Relaxed structures from a DFT study of the etch step (*Ge)(*GeCl)(*Si)SiCl + HCl(g) → (*Ge)(*Si)SiCl2 + *GeHCl (HCl breaking the Si-Ge dimer bond) on Si0.5Ge0.5(100)-(2×1), with one Cl on each dimer atom

They can include metastable forms and reference structures, such as a clean host or a free molecule. Learned potentials proposed many of the starting structures, and made any amorphous part.

A slab (Cl9Ge28H17Si28), relaxed in r2SCAN+rVV10 with the first 32 atoms held:
82
Lattice="11.0667 0 0 0 11.0667 0 0 0 27.5" pbc="T T F"
H 3.596 0.844 6.008
H 9.13 0.837 6.005
H 4.705 1.918 6.013
H 10.255 1.961 6.027
H 0.814 3.578 6.035
H 6.37 3.603 6.013
H 1.926 4.693 6.019
H 7.489 4.716 6.039
H 9.122 6.337 6.039
H 3.593 6.367 6
H 4.722 7.495 6.027
H 10.248 7.492 6.04
H 0.82 9.111 6.042
H 6.348 9.117 6.04
H 1.931 10.231 6.012
H 7.464 10.232 6.009
Ge 2.767 0 6.954
Ge 8.3 0 6.954
Si 0 2.767 6.954
Ge 5.533 2.767 6.954
Ge 2.767 5.533 6.954
Si 8.3 5.533 6.954
Si 0 8.3 6.954
Si 5.533 8.3 6.954
Si 1.383 1.383 8.337
Ge 6.917 1.383 8.337
Si 4.15 4.15 8.337
Ge 9.683 4.15 8.337
Si 1.383 6.917 8.337
Si 6.917 6.917 8.337
Ge 4.15 9.683 8.337
Ge 9.683 9.683 8.337
Si 2.725 2.806 9.668
Si 0.046 5.514 9.698
Ge 5.536 5.532 9.717
Ge 2.752 8.279 9.736
Si 8.26 8.301 9.681
Si 5.545 11.049 9.709
Ge 0.003 0.042 9.757
Ge 8.33 2.743 9.78
Ge 4.113 1.383 10.986
Ge 9.66 6.9 10.988
Si 1.367 4.128 11.12
Si 6.937 4.164 11.062
Si 1.4 9.7 11.061
Si 9.716 1.4 11.214
Ge 4.164 6.923 11.208
Ge 6.905 9.665 11.154
Ge 5.536 2.776 12.366
Si 8.281 5.542 12.373
Ge 11.055 8.321 12.368
Si 2.77 11.056 12.374
Si 0.037 2.763 12.562
Ge 2.73 5.493 12.59
Si 5.537 8.306 12.628
Ge 8.34 11.058 12.611
Si 1.436 1.297 13.825
Si 6.971 6.849 13.849
Si 4.103 9.767 13.846
Ge 6.831 1.41 13.92
Ge 4.216 4.098 13.934
Ge 9.658 4.23 13.857
Ge 1.296 6.965 13.921
Si 9.775 9.629 13.896
Si 5.015 0.443 15.129
Ge 3.271 2.18 15.115
Ge 7.758 3.325 15.114
Si 6.036 5.096 15.119
Si 10.549 6.036 15.147
Ge 8.814 7.782 15.093
Ge 2.247 8.881 15.095
Si 0.48 10.61 15.082
Cl 11.046 0.067 16.997
Cl 5.574 5.603 17.046
Cl 5.507 10.992 17.044
Cl 2.723 2.69 17.142
Cl 10.999 5.528 17.075
Cl 8.269 8.31 17.115
Cl 2.756 8.395 17.138
Cl 8.275 2.83 17.169
H 8.169 4.726 18.782
Cl 8.231 5.476 19.824

A slab (Cl9Ge28H17Si28), relaxed in r2SCAN+rVV10 with the first 32 atoms held:
82
Lattice="11.0667 0 0 0 11.0667 0 0 0 27.5" pbc="T T F"
H 3.596 0.844 6.008
H 9.13 0.837 6.005
H 4.705 1.918 6.013
H 10.255 1.961 6.027
H 0.814 3.578 6.035
H 6.37 3.603 6.013
H 1.926 4.693 6.019
H 7.489 4.716 6.039
H 9.122 6.337 6.039
H 3.593 6.367 6
H 4.722 7.495 6.027
H 10.248 7.492 6.04
H 0.82 9.111 6.042
H 6.348 9.117 6.04
H 1.931 10.231 6.012
H 7.464 10.232 6.009
Ge 2.767 0 6.954
Ge 8.3 0 6.954
Si 0 2.767 6.954
Ge 5.533 2.767 6.954
Ge 2.767 5.533 6.954
Si 8.3 5.533 6.954
Si 0 8.3 6.954
Si 5.533 8.3 6.954
Si 1.383 1.383 8.337
Ge 6.917 1.383 8.337
Si 4.15 4.15 8.337
Ge 9.683 4.15 8.337
Si 1.383 6.917 8.337
Si 6.917 6.917 8.337
Ge 4.15 9.683 8.337
Ge 9.683 9.683 8.337
Si 2.725 2.805 9.668
Si 0.047 5.514 9.697
Ge 5.536 5.533 9.717
Ge 2.753 8.281 9.735
Si 8.259 8.301 9.682
Si 5.546 11.048 9.71
Ge 0.002 0.043 9.757
Ge 8.331 2.743 9.779
Ge 4.113 1.382 10.986
Ge 9.66 6.898 10.987
Si 1.366 4.126 11.121
Si 6.937 4.164 11.06
Si 1.4 9.701 11.06
Si 9.715 1.401 11.215
Ge 4.162 6.923 11.209
Ge 6.904 9.664 11.156
Ge 5.535 2.775 12.366
Si 8.279 5.541 12.373
Ge 11.054 8.321 12.367
Si 2.769 11.056 12.376
Si 0.035 2.765 12.564
Ge 2.727 5.493 12.59
Si 5.536 8.308 12.629
Ge 8.339 11.059 12.611
Si 1.434 1.296 13.825
Si 6.969 6.849 13.845
Si 4.102 9.768 13.847
Ge 6.83 1.411 13.921
Ge 4.216 4.098 13.933
Ge 9.658 4.232 13.858
Ge 1.295 6.964 13.921
Si 9.773 9.628 13.895
Si 5.013 0.445 15.13
Ge 3.268 2.183 15.114
Ge 7.758 3.329 15.112
Si 6.036 5.097 15.119
Ge 8.81 7.783 15.089
Ge 2.248 8.88 15.096
Si 0.479 10.608 15.081
Si 10.546 6.039 15.15
Cl 11.047 0.071 16.995
Cl 5.582 5.608 17.047
Cl 5.502 11.002 17.048
Cl 2.717 2.691 17.14
Cl 10.986 5.539 17.081
Cl 8.252 8.307 17.108
Cl 2.76 8.39 17.137
Cl 8.267 2.83 17.169
H 8.151 4.69 18.811
Cl 8.196 5.426 19.864

A slab (Cl9Ge28H17Si28), relaxed in r2SCAN+rVV10 with the first 32 atoms held:
82
Lattice="11.0667 0 0 0 11.0667 0 0 0 27.5" pbc="T T F"
H 3.596 0.844 6.008
H 9.13 0.837 6.006
H 4.704 1.918 6.013
H 10.255 1.961 6.027
H 0.814 3.578 6.035
H 6.37 3.603 6.013
H 1.926 4.693 6.019
H 7.489 4.716 6.039
H 9.122 6.337 6.039
H 3.593 6.368 6
H 4.722 7.494 6.027
H 10.248 7.492 6.04
H 0.82 9.111 6.042
H 6.348 9.117 6.04
H 1.931 10.231 6.012
H 7.464 10.232 6.009
Ge 2.767 0 6.954
Ge 8.3 0 6.954
Si 0 2.767 6.954
Ge 5.533 2.767 6.954
Ge 2.767 5.533 6.954
Si 8.3 5.533 6.954
Si 0 8.3 6.954
Si 5.533 8.3 6.954
Si 1.383 1.383 8.337
Ge 6.917 1.383 8.337
Si 4.15 4.15 8.337
Ge 9.683 4.15 8.337
Si 1.383 6.917 8.337
Si 6.917 6.917 8.337
Ge 4.15 9.683 8.337
Ge 9.683 9.683 8.337
Si 2.738 2.808 9.663
Si 0.041 5.523 9.695
Ge 5.535 5.534 9.728
Ge 2.757 8.276 9.741
Si 8.257 8.287 9.677
Si 5.535 11.057 9.707
Ge 0.005 0.04 9.753
Ge 8.329 2.745 9.779
Ge 4.128 1.407 11.007
Ge 9.643 6.885 11.006
Si 1.399 4.16 11.093
Si 6.939 4.162 11.073
Ge 6.866 9.628 11.119
Si 1.402 9.701 11.059
Si 9.716 1.399 11.202
Ge 4.162 6.919 11.231
Ge 5.556 2.794 12.418
Si 8.268 5.519 12.414
Ge 11.055 8.312 12.36
Si 2.775 11.065 12.368
Si 0.084 2.789 12.492
Ge 8.313 11.002 12.524
Ge 2.736 5.497 12.635
Si 5.525 8.304 12.659
Si 1.441 1.338 13.775
Ge 9.762 4.234 13.81
Si 9.734 9.624 13.839
Ge 6.826 1.292 13.867
Si 6.971 6.842 13.891
Si 4.056 9.767 13.874
Ge 4.235 4.101 14.002
Ge 1.298 7.008 13.957
Ge 8.086 2.985 15.022
H 6.987 4.099 15
Si 0.368 10.719 14.989
Si 4.999 0.425 15.141
Ge 3.26 2.173 15.13
Ge 8.819 7.792 15.099
Ge 2.106 9.025 15.106
Si 10.559 6.049 15.163
Si 5.604 5.56 15.351
Cl 4.234 6.998 15.945
Cl 10.887 0.219 16.872
Cl 8.514 2.588 17.084
Cl 11.001 5.524 17.087
Cl 8.257 8.343 17.112
Cl 5.509 10.984 17.053
Cl 2.689 2.655 17.158
Cl 6.22 5.01 17.233
Cl 2.271 8.916 17.274
